Relaxed structures from a DFT study of La on Hf's site in a stack of amorphous HfO2 between Ru(0001) electrodes

They can include metastable forms and reference structures, such as a clean host or a free molecule. Learned potentials proposed many of the starting structures, and made any amorphous part.

A periodic cell (Hf43O86Ru75), relaxed in HSE06:
204
Lattice="9.7515 0 0 0.3751 9.7442 0 0.8912 0.2495 27.3937" pbc="T T T"
Ru 4.958 1.599 0.014
Ru 2.958 3.437 0.046
Ru 9.441 0.294 0.09
Ru 2.288 0.918 0.106
Ru 7.534 2.248 0.093
Ru 5.74 4.123 0.067
Ru 8.279 4.766 0.116
Ru 9.048 7.348 0.063
Ru 1.919 8.101 0.06
Ru 0.379 2.796 0.171
Ru 2.683 5.032 2.011
Ru 5.296 5.691 2.03
Ru 3.439 7.604 2.034
Ru 6.059 8.262 2.031
Ru 3.81 0.448 2.07
Ru 6.424 1.112 2.052
Ru 4.547 3.066 2.054
Ru 9.807 4.373 2.146
Ru 7.915 6.305 2.064
Ru 0.807 6.949 2.054
Ru 8.663 8.894 2.078
Ru 1.563 9.554 2.086
Ru 9.043 1.752 2.152
Ru 1.923 2.406 2.17
Ru 7.188 3.685 2.173
Ru 9.414 0.223 4.205
Ru 2.334 0.86 4.189
Ru 4.943 1.529 4.184
Ru 7.547 2.162 4.216
Ru 0.412 2.848 4.201
Ru 3.061 3.553 4.186
Ru 5.655 4.188 4.162
Ru 8.308 4.814 4.208
Ru 1.228 5.469 4.186
Ru 3.813 6.078 4.191
Ru 6.425 6.748 4.189
Ru 9.067 7.399 4.203
Ru 1.925 8.038 4.21
Ru 4.566 8.702 4.193
Ru 7.169 9.334 4.185
Ru 1.936 2.383 6.218
Ru 3.789 0.426 6.33
Ru 6.43 1.093 6.331
Ru 9.05 1.739 6.307
Ru 4.559 3.09 6.302
Ru 7.139 3.704 6.295
Ru 9.804 4.383 6.3
Ru 7.933 6.288 6.301
Ru 0.802 6.963 6.336
Ru 3.441 7.603 6.308
Ru 6.032 8.252 6.341
Ru 1.54 9.547 6.321
Ru 2.692 5.015 6.353
Ru 5.321 5.664 6.351
Ru 8.662 8.91 6.356
Ru 0.51 2.85 8.234
Ru 4.983 1.629 8.321
Ru 7.455 2.219 8.309
Ru 3.047 3.425 8.303
Ru 5.676 4.105 8.327
Ru 8.337 4.637 8.349
Ru 1.952 8.08 8.318
Ru 2.297 0.867 8.358
Ru 1.207 5.463 8.399
Ru 6.522 6.781 8.41
Ru 9.015 7.377 8.367
Ru 4.509 8.673 8.399
Ru 7.097 9.397 8.386
Ru 9.43 0.178 8.452
Ru 3.82 6.082 8.455
O 1.836 2.385 9.833
O 8.797 3.597 10.221
O 7.705 7.145 10.248
O 6.493 0.27 10.451
O 1.288 5.33 10.534
O 9.24 0.259 10.739
O 3.766 5.921 10.701
Hf 8.939 5.559 10.935
Hf 2.152 7.312 10.891
Hf 9.84 2.134 11.047
Hf 5.72 6.373 11.05
Hf 2.911 3.9 11.059
Hf 4.525 0.21 11.153
O 4.121 2.173 11.495
Hf 8.17 8.804 11.534
O 7.012 4.967 11.58
O 9.946 7.409 11.61
O 3.027 9.035 11.713
O 5.913 8.212 11.851
O 1.367 3.247 12.153
O 3.655 4.229 12.885
O 9.174 4.955 12.941
O 9.218 1.996 13.049
O 2.31 6.786 12.95
O 5.421 6.096 13.147
O 8.006 7.193 13.1
O 4.581 0.351 13.279
O 7.667 9.685 13.406
O 6.408 2.9 13.623
Hf 4.387 2.44 13.664
Hf 7.211 4.917 13.67
Hf 10.114 6.662 13.718
O 2.368 1.59 13.814
Hf 2.86 9.281 13.804
Hf 6.25 8.072 13.953
Hf 0.963 2.949 14.186
Hf 3.641 5.872 14.258
O 0.973 8.565 14.34
Hf 7.806 1.612 14.441
O 4.231 7.923 14.438
O 1.554 4.962 14.515
O 6.835 6.312 15.138
O 8.276 3.799 15.16
O 4.416 4.257 15.235
O 4.464 1.686 15.617
O 9.746 1.705 15.685
O 9.701 6.523 15.727
O 6.248 8.733 15.939
O 2.663 9.587 15.93
O 2.034 3.114 16.117
O 2.681 6.771 16.139
O 7.224 1.63 16.339
Hf 1.023 8.295 16.45
Hf 1.418 5.135 16.598
O 8.773 8.733 16.629
Hf 4.601 9.668 16.64
Hf 4.117 3.221 16.93
Hf 7.335 7.134 16.901
Hf 7.969 3.437 17.135
Hf 1.015 1.866 17.48
O 9.971 3.91 17.747
O 5.409 6.512 17.705
O 5.971 3.63 17.797
O 3.138 4.789 17.792
Hf 7.535 0.296 17.945
O 7.898 5.428 17.931
O 1.081 6.654 18.042
O 5.533 0.759 18.073
O 3.08 1.735 18.09
O 1.049 9.642 18.116
O 3.935 8.761 18.261
O 8.64 1.967 18.428
Hf 3.332 6.831 18.386
O 7.31 8.218 18.637
Hf 6.027 5.209 19.122
Hf 4.358 0.799 19.727
Hf 9.599 5.57 19.661
O 4.285 6.034 20.058
O 2.423 7.587 20.059
O 8.655 9.803 20.087
Hf 1.044 9.079 20.217
O 1.534 4.843 20.29
O 7.365 6.191 20.309
O 8.495 3.972 20.35
O 9.515 7.471 20.398
O 10.381 1.558 20.593
O 5.521 8.805 20.56
O 6.172 1.466 20.702
Hf 7.468 8.179 20.73
O 5.687 4.09 20.753
O 3.171 9.746 20.811
Hf 8.374 2.03 20.873
O 3.614 2.485 20.901
Hf 3.132 4.549 21.379
Hf 3.989 7.77 21.432
Hf 2.024 1.429 22.134
Hf 7.082 5.071 22.062
Hf 5.344 2.46 22.28
O 5.852 6.827 22.254
O 1.215 9.242 22.267
O 7.343 3.072 22.515
O 2.903 6.25 22.475
O 8.909 5.701 22.596
O 1.987 3.435 22.747
O 8.811 1.258 22.821
O 7.718 8.544 22.806
O 3.996 1.157 23.036
O 4.697 4.236 22.999
O 4.039 8.34 23.418
Hf 9.433 9.1 23.627
O 1.723 1.273 24.206
O 6.931 5.333 24.159
Hf 6.163 7.456 24.187
O 10.355 7.412 24.253
Hf 7.984 2.216 24.441
Hf 2.632 6.911 24.373
O 5.987 2.371 24.463
O 9.358 3.666 24.544
Hf 9.114 5.781 24.546
Hf 3.548 0.24 24.794
Hf 1.635 3.242 24.802
Hf 5.302 4.29 24.989
O 1.619 5.314 25.133
O 4.578 6.295 25.114
O 8.461 0.405 25.256
O 7.889 7.334 25.285
O 5.665 9.081 25.313
O 3.555 3.433 25.386
O 2.638 8.59 25.473
Ru 4.684 6.326 27.327
Ru 7.407 6.995 27.345
Ru 1.983 5.621 27.353
Ru 5.471 8.978 27.382
Ru 8.136 9.659 27.37
